Relaxed structures from a DFT study of these cases:
- bis(ethylcyclopentadienyl)ruthenium adsorbed on a full inhibitor layer of butylphosphonic acid (bound by BuPO3H2 + OH* → PC4H10O3* + H2O; 5.4 per nm²) on amorphous Al2O3 with 7.2 OH per nm²
- the reaction [C4H9O3P]H* + Ru(EtCp)2 → [C4H9O3P]Ru(EtCp)* + EtCpH (Ru(EtCp)2 = bis(ethylcyclopentadienyl)ruthenium) at a full inhibitor layer of butylphosphonic acid (bound by BuPO3H2 + OH* → PC4H10O3* + H2O; 5.4 per nm²) on amorphous Al2O3 with 7.2 OH per nm²
- the reaction O-H* + Ru(EtCp)2 → O-Ru(EtCp)* + EtCpH (Ru(EtCp)2 = bis(ethylcyclopentadienyl)ruthenium) at a full inhibitor layer of butylphosphonic acid (bound by BuPO3H2 + OH* → PC4H10O3* + H2O; 5.4 per nm²) on amorphous Al2O3 with 7.2 OH per nm²
- bis(ethylcyclopentadienyl)ruthenium adsorbed on a full inhibitor layer of butylphosphonic acid (bound by BuPO3H2 + OH* → PC4H10O3* + H2O; 5.4 per nm²), less one molecule per cell, on amorphous Al2O3 with 7.2 OH per nm²
- the reaction [C4H9O3P]H* + Ru(EtCp)2 → [C4H9O3P]Ru(EtCp)* + EtCpH (Ru(EtCp)2 = bis(ethylcyclopentadienyl)ruthenium) at a full inhibitor layer of butylphosphonic acid (bound by BuPO3H2 + OH* → PC4H10O3* + H2O; 5.4 per nm²), less one molecule per cell, on amorphous Al2O3 with 7.2 OH per nm²
- the reaction O-H* + Ru(EtCp)2 → O-Ru(EtCp)* + EtCpH (Ru(EtCp)2 = bis(ethylcyclopentadienyl)ruthenium) at a full inhibitor layer of butylphosphonic acid (bound by BuPO3H2 + OH* → PC4H10O3* + H2O; 5.4 per nm²), less one molecule per cell, on amorphous Al2O3 with 7.2 OH per nm²

They can include metastable forms and reference structures, such as a clean host or a free molecule. Learned potentials proposed many of the starting structures, and made any amorphous part.

A slab (Al36C34H77O71P5Ru), relaxed in r2SCAN+rVV10 with the first 52 atoms held:
224
Lattice="10.3634 0 0 -0.0736 10.699 0 0 0 35" pbc="T T F"
H 0.559 4.656 6
H 9.607 0.713 6.199
H 5.632 10.403 6.731
O 0.467 5.129 6.829
O 9.748 10.666 6.761
H 9.216 6.821 7.071
O 5.081 10.394 7.52
H 5.85 3.325 7.611
H 1.074 0.032 7.696
O 8.667 6.339 7.703
O 9.895 2.857 7.856
O 7.309 9.059 7.923
O 7.394 1.112 8.008
O 5.21 2.731 8.013
O 2.407 3.369 8.13
Al 9.449 4.684 8.081
Al 1.776 5.05 8.104
O 2.843 6.349 8.106
Al 8.641 10.293 8.097
O 1.708 0.529 8.281
Al 1.059 2.227 8.485
Al 5.694 1.061 8.626
O 7.882 4.029 8.639
O 9.609 8.793 8.656
Al 8.473 2.212 8.85
Al 5.698 9.097 8.78
Al 8.071 7.672 8.858
O 3.776 9.044 9.201
Al 3.864 3.176 9.336
O 0.419 4.942 9.326
O 9.387 0.712 9.424
Al 3.141 7.388 9.432
O 4.031 1.361 9.509
O 6.329 7.542 9.528
Al 2.936 10.63 9.5
O 5.972 10.427 9.972
Al 6.879 4.149 10.114
O 0.801 2.328 10.245
O 5.134 4.168 10.174
Al 10.305 8.272 10.16
O 1.593 7.613 10.329
O 9.011 7.104 10.36
O 7.605 2.534 10.503
O 2.728 4.054 10.619
Al 0.226 0.58 10.739
O 4.096 6.629 10.674
Al 0.954 4.024 10.781
O 1.936 10.629 10.955
O 7.274 5.504 11.122
Al 5.875 6.843 11.183
O 9.971 9.604 11.252
Al 4.009 4.947 11.604
Al 8.912 5.922 11.704
Al 5.87 10.234 11.699
O 10.038 4.514 11.926
Al 8.255 1.918 12.029
Al 2.002 7.265 12.107
O 6.249 8.5 12.177
O 9.901 1.352 12.27
O 4.414 0.179 12.373
O 7.189 0.537 12.541
O 4.598 3.426 12.57
O 2.465 5.607 12.609
O 5.244 5.898 12.624
O 0.307 7.454 12.692
Al 2.542 10.343 12.657
Al 10.085 9.154 12.911
Al 4.142 1.821 13.14
O 7.788 3.241 13.126
O 2.788 8.545 13.08
O 2.461 1.466 13.32
Al 6.095 3.555 13.549
O 8.612 5.968 13.462
O 0.894 10.273 13.471
Al 0.727 1.328 13.83
Al 6.996 8.552 13.813
Al 9.372 4.325 13.869
O 8.723 8.65 13.862
Al 6.88 0.791 14.308
O 5.563 1.945 14.261
Al 2.149 5.301 14.343
Al 5.025 6.113 14.32
O 10.248 2.793 14.427
Al 9.82 6.983 14.398
O 0.429 5.421 14.611
O 6.218 9.89 14.724
O 5.923 4.701 14.831
O 3.388 6.579 14.846
O 6.198 7.33 14.804
O 3.016 3.96 15.087
Al 2.664 8.234 15.069
O 0.863 8.076 15.152
O 3.461 9.936 15.247
O 8.241 1.062 15.277
O 8.352 4.048 15.629
H 2.791 10.583 15.566
O 1.096 0.727 15.678
H 6.479 7.194 15.734
Al 9.082 2.481 15.754
O 8.97 7.176 16.025
H 0.536 8.345 16.022
Al 5.09 9.93 16.089
H 8.835 10.5 16.26
Al 6.653 4.355 16.442
P 3.449 3.588 16.545
O 3.349 2.049 16.636
H 4.265 1.527 16.774
O 5.347 0.699 16.947
O 4.843 4.043 16.922
O 2.78 8.079 16.949
O 9.533 10.199 16.908
P 0.32 0.66 16.981
O 5.223 8.492 17.04
H 9.306 4.652 17.065
O 7.03 6.013 17.08
O 9.961 2.004 17.22
H 1.251 3.933 17.243
P 8.464 6.531 17.298
H 2.263 5.369 17.493
C 2.216 4.283 17.623
O 9.407 5.355 17.749
O 7.166 3.282 17.78
H 5.584 1.005 17.871
P 4.024 7.86 17.865
O 4.301 6.465 18.283
H 1.462 9.868 18.298
C 1.279 0.228 18.403
H 2.209 0.8 18.362
H 7.825 8.482 18.437
H 9.533 8.122 18.61
C 8.533 7.676 18.651
H 5.28 5.023 18.936
H 3.632 9.955 18.927
H 1.019 6.469 19.03
C 2.381 3.91 19.095
O 5.602 1.905 19.23
H 2.366 2.821 19.201
P 6.485 3.111 19.167
C 3.849 8.946 19.289
H 3.36 4.236 19.449
H 0.315 4.18 19.648
O 5.792 4.479 19.578
H 5.942 9.337 19.638
C 0.519 0.502 19.706
H 9.837 10.694 19.69
H 0.308 1.575 19.773
H 2.971 8.612 19.851
C 1.299 4.529 19.977
C 1.333 6.051 19.989
C 8.28 7.047 20.022
H 8.573 3.756 20.061
H 8.862 6.125 20.115
H 7.228 6.76 20.113
H 2.345 6.407 20.182
C 5.065 9.015 20.214
H 8.248 2.045 20.324
C 7.806 3.045 20.383
H 5.287 8.023 20.621
H 0.675 6.449 20.765
C 1.317 0.064 20.925
H 4.625 0.269 20.872
H 2.326 0.482 20.859
H 1.367 9.674 20.909
H 1.444 4.165 20.998
H 9.716 8.313 20.994
C 8.673 8.002 21.142
H 8.07 8.911 21.068
C 4.809 10.014 21.337
H 3.947 5.946 21.517
H 4.401 2.013 21.774
C 7.353 3.361 21.808
H 6.909 4.362 21.824
H 6.838 10.652 21.751
H 2.74 2.579 21.858
H 3.937 9.681 21.911
H 4.069 3.731 21.972
H 6.561 2.667 22.109
C 0.67 0.493 22.23
H 10.037 0.055 22.347
H 0.561 1.579 22.266
C 3.743 2.731 22.26
C 5.983 10.221 22.281
H 2.049 7.682 22.35
H 9.307 3.947 22.475
C 3.935 6.482 22.455
C 8.512 7.378 22.52
H 9.167 6.509 22.635
H 7.482 7.046 22.673
H 6.298 9.28 22.739
H 8.904 2.276 22.819
C 8.495 3.29 22.812
C 2.937 7.405 22.898
H 1.271 0.194 23.091
H 5.793 0.21 23.089
H 1.151 3.842 23.095
H 8.753 8.087 23.315
H 5.796 5.748 23.454
C 4.929 6.39 23.475
C 3.757 2.574 23.774
H 3.434 1.558 24.038
C 1.629 4.079 24.033
H 0.671 8.729 24.017
H 4.78 2.677 24.152
C 8.069 3.676 24.221
C 3.313 7.899 24.19
H 7.735 4.717 24.262
Ru 3.03 5.731 24.291
C 2.885 3.561 24.488
C 4.548 7.265 24.54
H 7.242 3.048 24.563
H 2.855 9.93 24.571
H 8.89 3.562 24.932
C 1.117 4.975 25.02
H 0.188 5.522 24.955
C 1.086 8.785 25.025
C 2.602 8.946 24.99
H 5.088 7.418 25.464
H 0.816 7.865 25.543
H 0.614 9.628 25.532
C 3.137 4.146 25.771
H 2.999 8.942 26.009
C 2.051 5.017 26.099
H 4.014 3.967 26.376
H 1.96 5.609 26.998

A slab (Al36C20H59O71P5), relaxed in r2SCAN+rVV10 with the first 52 atoms held:
191
Lattice="10.3634 0 0 -0.0736 10.699 0 0 0 32.5" pbc="T T F"
H 0.559 4.656 6
H 9.607 0.713 6.199
H 5.632 10.403 6.731
O 0.467 5.129 6.829
O 9.748 10.666 6.761
H 9.216 6.821 7.071
O 5.081 10.394 7.52
H 5.85 3.325 7.611
H 1.074 0.032 7.696
O 8.667 6.339 7.703
O 9.895 2.857 7.856
O 7.309 9.059 7.923
O 7.394 1.112 8.008
O 5.21 2.731 8.013
O 2.407 3.369 8.13
Al 9.449 4.684 8.081
Al 1.776 5.05 8.104
O 2.843 6.349 8.106
Al 8.641 10.293 8.097
O 1.708 0.529 8.281
Al 1.059 2.227 8.485
Al 5.694 1.061 8.626
O 7.882 4.029 8.639
O 9.609 8.793 8.656
Al 8.473 2.212 8.85
Al 5.698 9.097 8.78
Al 8.071 7.672 8.858
O 3.776 9.044 9.201
Al 3.864 3.176 9.336
O 0.419 4.942 9.326
O 9.387 0.712 9.424
Al 3.141 7.388 9.432
O 4.031 1.361 9.509
O 6.329 7.542 9.528
Al 2.936 10.63 9.5
O 5.972 10.427 9.972
Al 6.879 4.149 10.114
O 0.801 2.328 10.245
O 5.134 4.168 10.174
Al 10.305 8.272 10.16
O 1.593 7.613 10.329
O 9.011 7.104 10.36
O 7.605 2.534 10.503
O 2.728 4.054 10.619
Al 0.226 0.58 10.739
O 4.096 6.629 10.674
Al 0.954 4.024 10.781
O 1.936 10.629 10.955
O 7.274 5.504 11.122
Al 5.875 6.843 11.183
O 9.971 9.604 11.252
Al 4.009 4.947 11.604
Al 8.912 5.922 11.703
Al 5.87 10.233 11.698
O 10.039 4.516 11.927
Al 8.255 1.918 12.029
Al 2.002 7.263 12.106
O 6.248 8.498 12.177
O 9.902 1.352 12.27
O 4.414 0.179 12.373
O 7.188 0.537 12.539
O 4.595 3.429 12.573
O 2.466 5.606 12.613
O 5.245 5.898 12.626
O 0.306 7.452 12.689
Al 2.542 10.343 12.657
Al 10.087 9.154 12.911
Al 4.142 1.821 13.138
O 7.788 3.243 13.125
O 2.787 8.545 13.078
O 2.462 1.467 13.322
Al 6.095 3.558 13.549
O 8.611 5.969 13.461
O 0.895 10.274 13.471
Al 0.728 1.328 13.83
Al 6.998 8.549 13.81
Al 9.372 4.325 13.867
O 8.725 8.649 13.862
Al 6.877 0.789 14.305
O 5.563 1.946 14.257
Al 2.149 5.305 14.349
Al 5.026 6.113 14.322
O 10.25 2.793 14.426
Al 9.82 6.984 14.396
O 0.428 5.423 14.612
O 6.217 9.886 14.716
O 5.922 4.7 14.835
O 3.39 6.584 14.846
O 6.204 7.328 14.807
O 3.005 3.97 15.114
O 0.862 8.079 15.145
Al 2.662 8.237 15.063
O 3.459 9.937 15.24
O 8.243 1.06 15.268
O 8.352 4.048 15.626
H 2.79 10.583 15.565
O 1.098 0.725 15.682
Al 9.08 2.48 15.749
H 6.503 7.177 15.728
O 8.977 7.18 16.026
H 0.535 8.35 16.014
Al 5.089 9.929 16.079
H 8.829 10.501 16.239
Al 6.66 4.352 16.444
O 3.352 2.049 16.641
P 3.45 3.589 16.564
H 4.272 1.526 16.758
O 5.358 0.704 16.92
O 4.847 4.047 16.93
O 2.77 8.086 16.944
O 9.522 10.194 16.891
P 0.31 0.654 16.978
O 5.215 8.5 17.046
H 9.341 4.652 17.066
O 7.046 6.008 17.083
O 9.954 1.999 17.217
H 1.26 3.922 17.291
P 8.48 6.527 17.297
H 2.274 5.352 17.569
C 2.228 4.264 17.671
O 9.435 5.359 17.745
O 7.175 3.275 17.781
H 5.575 1.016 17.85
P 4.011 7.873 17.867
O 4.289 6.484 18.299
H 1.437 9.858 18.301
C 1.241 0.214 18.415
H 2.166 0.795 18.408
H 7.866 8.484 18.447
C 8.539 7.651 18.668
H 9.555 8.06 18.684
H 5.267 5.012 18.935
H 3.597 9.978 18.899
C 2.408 3.842 19.13
O 5.556 1.907 19.184
H 2.396 2.751 19.193
P 6.463 3.096 19.151
H 1.232 6.444 19.265
C 3.817 8.977 19.278
H 3.39 4.155 19.487
O 5.792 4.472 19.567
H 5.896 9.407 19.639
H 9.751 10.654 19.623
C 0.433 0.459 19.695
H 0.344 4.144 19.674
H 0.221 1.529 19.781
H 2.934 8.642 19.832
H 7.141 6.693 20.003
C 8.197 6.978 19.998
C 1.334 4.419 20.052
H 8.767 6.049 20.095
H 8.538 3.668 20.168
C 1.426 5.932 20.211
C 5.023 9.072 20.212
H 8.144 1.96 20.359
C 7.731 2.973 20.418
H 2.426 6.222 20.542
H 5.265 8.082 20.615
H 4.532 0.319 20.897
H 0.701 6.295 20.944
H 1.247 9.597 20.878
C 1.092 10.68 20.941
H 2.162 0.431 20.966
H 1.439 3.947 21.036
H 7.955 8.815 21.086
C 8.513 7.879 21.182
H 9.575 8.15 21.152
C 4.758 10.064 21.342
H 6.861 0.034 21.676
C 7.178 3.261 21.815
H 6.839 4.3 21.85
H 3.911 9.705 21.939
H 6.291 2.643 21.994
C 0.412 0.321 22.217
C 5.958 10.303 22.245
H 9.699 10.583 22.211
H 0.302 1.401 22.324
C 8.189 7.211 22.51
H 8.762 6.286 22.629
H 7.129 6.948 22.566
H 9.114 3.571 22.695
H 6.307 9.377 22.708
H 8.467 1.96 22.939
C 8.193 3.02 22.923
H 5.789 0.305 23.047
H 0.86 10.647 23.101
H 8.42 7.859 23.357
C 7.665 3.436 24.289
H 7.413 4.499 24.301
H 6.758 2.88 24.54
H 8.397 3.255 25.078

A slab (Al36C20H59O71P5), relaxed in r2SCAN+rVV10 with the first 52 atoms held:
191
Lattice="10.3634 0 0 -0.0736 10.699 0 0 0 32.5" pbc="T T F"
H 0.559 4.656 6
H 9.607 0.713 6.199
H 5.632 10.403 6.731
O 0.467 5.129 6.829
O 9.748 10.666 6.761
H 9.216 6.821 7.071
O 5.081 10.394 7.52
H 5.85 3.325 7.611
H 1.074 0.032 7.696
O 8.667 6.339 7.703
O 9.895 2.857 7.856
O 7.309 9.059 7.923
O 7.394 1.112 8.008
O 5.21 2.731 8.013
O 2.407 3.369 8.13
Al 9.449 4.684 8.081
Al 1.776 5.05 8.104
O 2.843 6.349 8.106
Al 8.641 10.293 8.097
O 1.708 0.529 8.281
Al 1.059 2.227 8.485
Al 5.694 1.061 8.626
O 7.882 4.029 8.639
O 9.609 8.793 8.656
Al 8.473 2.212 8.85
Al 5.698 9.097 8.78
Al 8.071 7.672 8.858
O 3.776 9.044 9.201
Al 3.864 3.176 9.336
O 0.419 4.942 9.326
O 9.387 0.712 9.424
Al 3.141 7.388 9.432
O 4.031 1.361 9.509
O 6.329 7.542 9.528
Al 2.936 10.63 9.5
O 5.972 10.427 9.972
Al 6.879 4.149 10.114
O 0.801 2.328 10.245
O 5.134 4.168 10.174
Al 10.305 8.272 10.16
O 1.593 7.613 10.329
O 9.011 7.104 10.36
O 7.605 2.534 10.503
O 2.728 4.054 10.619
Al 0.226 0.58 10.739
O 4.096 6.629 10.674
Al 0.954 4.024 10.781
O 1.936 10.629 10.955
O 7.274 5.504 11.122
Al 5.875 6.843 11.183
O 9.971 9.604 11.252
Al 4.009 4.947 11.604
Al 8.901 5.909 11.686
Al 5.821 10.243 11.697
O 10.037 4.487 11.923
Al 8.194 1.967 12.085
Al 2.016 7.266 12.081
O 6.222 8.509 12.182
O 9.845 1.364 12.276
O 4.361 0.2 12.375
O 7.127 0.555 12.527
O 2.472 5.595 12.537
O 5.275 5.884 12.648
O 0.318 7.477 12.645
O 4.531 3.456 12.658
Al 2.491 10.372 12.659
Al 10.067 9.168 12.901
O 2.776 8.563 13.052
Al 4.055 1.833 13.156
O 7.658 3.225 13.258
O 2.375 1.476 13.37
O 8.676 5.941 13.443
O 0.864 10.284 13.455
Al 5.981 3.545 13.754
Al 9.597 4.377 13.82
Al 6.998 8.554 13.808
Al 0.586 1.319 13.892
O 8.724 8.63 13.852
Al 6.806 0.805 14.27
O 5.432 1.89 14.322
Al 2.258 5.258 14.271
Al 9.901 6.998 14.304
Al 5.085 6.116 14.359
O 10.092 2.795 14.489
O 0.574 5.469 14.472
O 3.409 6.568 14.705
O 6.199 9.88 14.718
O 6.29 7.306 14.822
Al 2.651 8.199 14.955
O 2.833 3.833 15.138
O 5.72 4.658 15.067
O 0.868 8.124 15.09
O 8.139 1.135 15.246
O 3.43 9.863 15.282
H 2.788 10.549 15.562
O 0.737 0.638 15.669
H 6.717 6.988 15.667
O 8.937 4.492 15.787
Al 8.754 2.654 15.893
O 9.177 6.971 15.956
H 0.566 8.249 15.999
Al 5.075 9.9 16.075
H 8.504 10.58 16.257
O 3.018 1.688 16.458
P 3.131 3.243 16.533
P 8.649 5.746 16.674
H 3.934 1.302 16.759
O 7.15 3.09 16.845
O 2.785 7.828 16.824
H 5.828 1.411 16.855
O 7.152 5.942 16.864
O 9.137 10.22 16.949
P 10.351 0.613 16.985
O 5.243 0.652 17.004
Al 5.877 4.619 17.021
O 4.519 3.458 17.056
O 4.611 6.067 17.129
O 5.16 8.51 17.096
O 9.724 1.995 17.28
H 0.966 3.59 17.437
P 4.102 7.44 17.519
H 2.057 4.978 17.628
C 1.978 3.887 17.719
H 7.223 2.779 17.755
H 0.123 5.548 18.127
H 1.98 0.572 18.245
H 9.198 7.843 18.218
H 1.123 9.701 18.182
C 1.015 0.072 18.34
C 9.418 5.696 18.278
O 6.191 4.462 18.825
H 9.03 4.857 18.861
C 9.157 7.049 18.969
H 7.37 9.38 18.996
C 2.341 3.444 19.141
H 2.342 2.351 19.199
H 4.971 9.919 19.17
C 3.89 7.544 19.294
H 3.356 3.771 19.375
H 8.145 7.046 19.37
H 6.026 7.41 19.498
H 3.103 8.273 19.509
H 3.555 6.559 19.637
C 0.395 0.319 19.717
H 0.81 7.211 19.694
H 0.177 1.385 19.835
H 9.721 10.502 19.782
C 6.955 9.75 19.936
H 7.22 0.123 19.985
H 0.371 3.709 19.979
C 5.199 7.926 19.995
C 5.469 9.434 20.013
H 1.428 5.098 20.139
C 10.159 7.395 20.069
C 1.404 4.006 20.2
H 10.095 8.472 20.238
H 7.413 2.469 20.324
P 6.019 4.396 20.331
H 5.705 2.038 20.443
H 1.571 9.534 20.653
H 2.217 0.475 20.848
C 6.471 2.72 20.829
H 7.507 9.275 20.755
C 1.237 10.558 20.847
O 4.75 4.854 20.94
O 7.263 5.277 20.882
H 5.027 9.869 20.916
H 5.172 7.526 21.011
H 9.855 5.615 21.295
C 9.954 6.694 21.405
C 1.795 3.575 21.606
H 1.78 2.486 21.697
H 7.018 5.702 21.71
H 2.802 3.922 21.836
H 9.044 7.059 21.887
H 0.427 6.893 22.08
H 8.008 0.923 22.208
H 10.056 9.945 22.236
C 0.554 10.619 22.206
C 6.634 2.568 22.341
H 0.263 0.928 22.421
H 1.105 3.978 22.35
H 6.347 0.438 22.468
H 7.367 3.303 22.694
C 7.099 1.179 22.762
H 5.687 2.811 22.833
H 1.233 10.33 23.009
C 7.368 1.081 24.256
H 7.695 0.079 24.541
H 8.149 1.783 24.558
H 6.472 1.316 24.834

A slab (Al36C34H77O71P5Ru), relaxed in r2SCAN+rVV10 with the first 52 atoms held:
224
Lattice="10.3634 0 0 -0.0736 10.699 0 0 0 35" pbc="T T F"
H 0.559 4.656 6
H 9.607 0.713 6.199
H 5.632 10.403 6.731
O 0.467 5.129 6.829
O 9.748 10.666 6.761
H 9.216 6.821 7.071
O 5.081 10.394 7.52
H 5.85 3.325 7.611
H 1.074 0.032 7.696
O 8.667 6.339 7.703
O 9.895 2.857 7.856
O 7.309 9.059 7.923
O 7.394 1.112 8.008
O 5.21 2.731 8.013
O 2.407 3.369 8.13
Al 9.449 4.684 8.081
Al 1.776 5.05 8.104
O 2.843 6.349 8.106
Al 8.641 10.293 8.097
O 1.708 0.529 8.281
Al 1.059 2.227 8.485
Al 5.694 1.061 8.626
O 7.882 4.029 8.639
O 9.609 8.793 8.656
Al 8.473 2.212 8.85
Al 5.698 9.097 8.78
Al 8.071 7.672 8.858
O 3.776 9.044 9.201
Al 3.864 3.176 9.336
O 0.419 4.942 9.326
O 9.387 0.712 9.424
Al 3.141 7.388 9.432
O 4.031 1.361 9.509
O 6.329 7.542 9.528
Al 2.936 10.63 9.5
O 5.972 10.427 9.972
Al 6.879 4.149 10.114
O 0.801 2.328 10.245
O 5.134 4.168 10.174
Al 10.305 8.272 10.16
O 1.593 7.613 10.329
O 9.011 7.104 10.36
O 7.605 2.534 10.503
O 2.728 4.054 10.619
Al 0.226 0.58 10.739
O 4.096 6.629 10.674
Al 0.954 4.024 10.781
O 1.936 10.629 10.955
O 7.274 5.504 11.122
Al 5.875 6.843 11.183
O 9.971 9.604 11.252
Al 4.009 4.947 11.604
Al 8.902 5.903 11.681
Al 5.824 10.251 11.701
O 10.032 4.476 11.922
Al 8.194 1.97 12.085
Al 2.011 7.269 12.077
O 6.22 8.516 12.181
O 9.845 1.365 12.282
O 4.361 0.204 12.376
O 7.132 0.56 12.545
O 2.46 5.601 12.524
O 4.551 3.455 12.649
O 5.27 5.891 12.648
O 0.314 7.472 12.649
Al 2.491 10.372 12.66
Al 10.067 9.164 12.9
O 2.771 8.556 13.056
Al 4.053 1.841 13.157
O 7.668 3.225 13.264
O 2.37 1.472 13.365
O 8.665 5.932 13.432
O 0.864 10.277 13.456
Al 5.988 3.547 13.773
Al 9.56 4.356 13.825
Al 6.994 8.56 13.806
O 8.718 8.636 13.842
Al 0.577 1.317 13.896
Al 2.24 5.259 14.247
Al 6.81 0.818 14.292
O 5.426 1.89 14.329
Al 9.879 6.985 14.302
Al 5.093 6.091 14.365
O 10.072 2.784 14.519
O 0.554 5.452 14.481
O 3.41 6.545 14.714
O 6.203 9.887 14.724
O 6.282 7.306 14.818
O 2.874 3.807 15.018
Al 2.644 8.177 14.953
O 5.756 4.661 15.085
O 0.856 8.089 15.105
O 8.078 1.174 15.346
O 3.415 9.845 15.275
H 2.774 10.538 15.535
O 0.687 0.607 15.659
H 6.685 7.049 15.681
O 8.89 4.502 15.8
O 9.068 6.981 15.914
Al 8.748 2.677 15.971
H 0.564 8.215 16.016
Al 5.058 9.891 16.062
O 2.988 1.692 16.38
P 3.153 3.244 16.426
H 8.461 10.63 16.376
H 3.881 1.285 16.721
P 8.606 5.761 16.689
O 2.79 7.812 16.82
H 5.751 1.384 16.901
P 0 0.623 17.006
O 5.169 0.622 17.028
O 7.195 3.134 17.004
O 4.538 3.415 16.963
O 7.121 5.914 16.984
O 5.178 8.468 17.035
O 9.116 10.266 17.046
Al 5.868 4.592 17.183
O 4.579 6.034 17.241
O 9.784 2.02 17.319
H 0.993 3.653 17.304
H 2.087 5.046 17.421
P 4.109 7.443 17.525
C 2.007 3.962 17.564
H 7.179 2.696 17.863
H 2.092 0.484 18.065
H 0.158 5.707 18.056
H 9.132 7.942 18.134
H 1.143 9.662 18.094
C 9.452 5.802 18.248
C 1.116 0.042 18.272
H 9.124 4.981 18.888
C 9.13 7.163 18.9
C 2.38 3.585 18.996
O 5.902 4.321 19.003
H 6.392 9.112 19.019
H 2.415 2.492 19.092
H 3.39 3.941 19.222
H 8.126 7.101 19.32
C 3.829 7.739 19.263
H 3.214 8.642 19.285
H 3.197 6.913 19.612
H 0.779 7.474 19.564
C 0.715 0.304 19.722
H 8.252 2.871 19.768
H 0.383 3.816 19.768
H 0.664 1.383 19.893
H 1.388 5.243 19.902
H 5.232 10.049 19.936
H 9.999 10.615 19.913
C 1.399 4.154 20.001
C 10.128 7.566 19.978
C 5.875 9.159 19.979
H 5.685 7.026 20.132
C 5.034 7.903 20.187
H 9.981 8.629 20.178
P 6.469 4.37 20.44
H 1.763 9.304 20.351
H 2.71 0.11 20.501
H 6.968 1.985 20.586
C 7.563 2.905 20.623
O 7.315 5.568 20.723
C 1.654 10.345 20.658
H 7.575 10.144 20.918
C 6.903 9.3 21.095
H 10.024 5.741 21.161
H 4.641 7.924 21.21
H 7.505 8.392 21.169
C 10.037 6.82 21.301
C 1.766 3.776 21.416
O 5.266 4.198 21.419
H 3.933 1.921 21.521
H 1.669 2.695 21.553
H 2.8 4.051 21.631
H 9.902 1.562 21.665
H 9.007 3.907 21.841
H 9.114 7.065 21.827
C 8.35 3.036 21.929
H 0.526 7.08 21.936
H 1.114 4.264 22.142
H 6.416 9.448 22.064
C 1.301 10.359 22.136
H 5.829 6.351 22.233
H 0.314 9.919 22.306
H 6.342 1.13 22.424
C 9.155 1.842 22.408
H 2.955 6.161 22.389
H 1.365 0.669 22.545
H 8.508 0.964 22.525
C 4.22 1.854 22.559
H 7.641 3.281 22.721
H 2.032 9.782 22.708
C 5.526 1.492 23.028
C 5.768 6.313 23.315
C 3.135 6.381 23.447
Ru 5.12 3.64 23.502
H 3.22 7.477 23.501
H 2.39 2.537 23.635
H 0.232 2.934 23.603
H 7.709 5.15 23.613
C 3.419 2.225 23.661
C 9.835 2.161 23.737
H 6.001 7.321 23.707
C 4.451 5.802 23.848
C 6.671 5.255 23.89
H 1.016 6.29 23.914
H 10.31 1.288 24.189
H 1.91 4.827 24.326
C 1.964 5.919 24.302
C 5.543 1.652 24.437
H 9.114 2.562 24.455
C 4.249 2.132 24.822
H 7.591 1.3 24.857
H 6.329 9.796 24.935
C 4.703 5.09 25.043
C 6.098 4.745 25.071
H 2.065 6.271 25.332
C 6.628 1.215 25.36
H 3.943 2.347 25.836
H 6.595 4.183 25.849
H 3.977 4.826 25.797
C 6.334 10.462 25.799
H 6.662 1.863 26.24
H 5.378 10.349 26.313
H 7.127 10.138 26.475
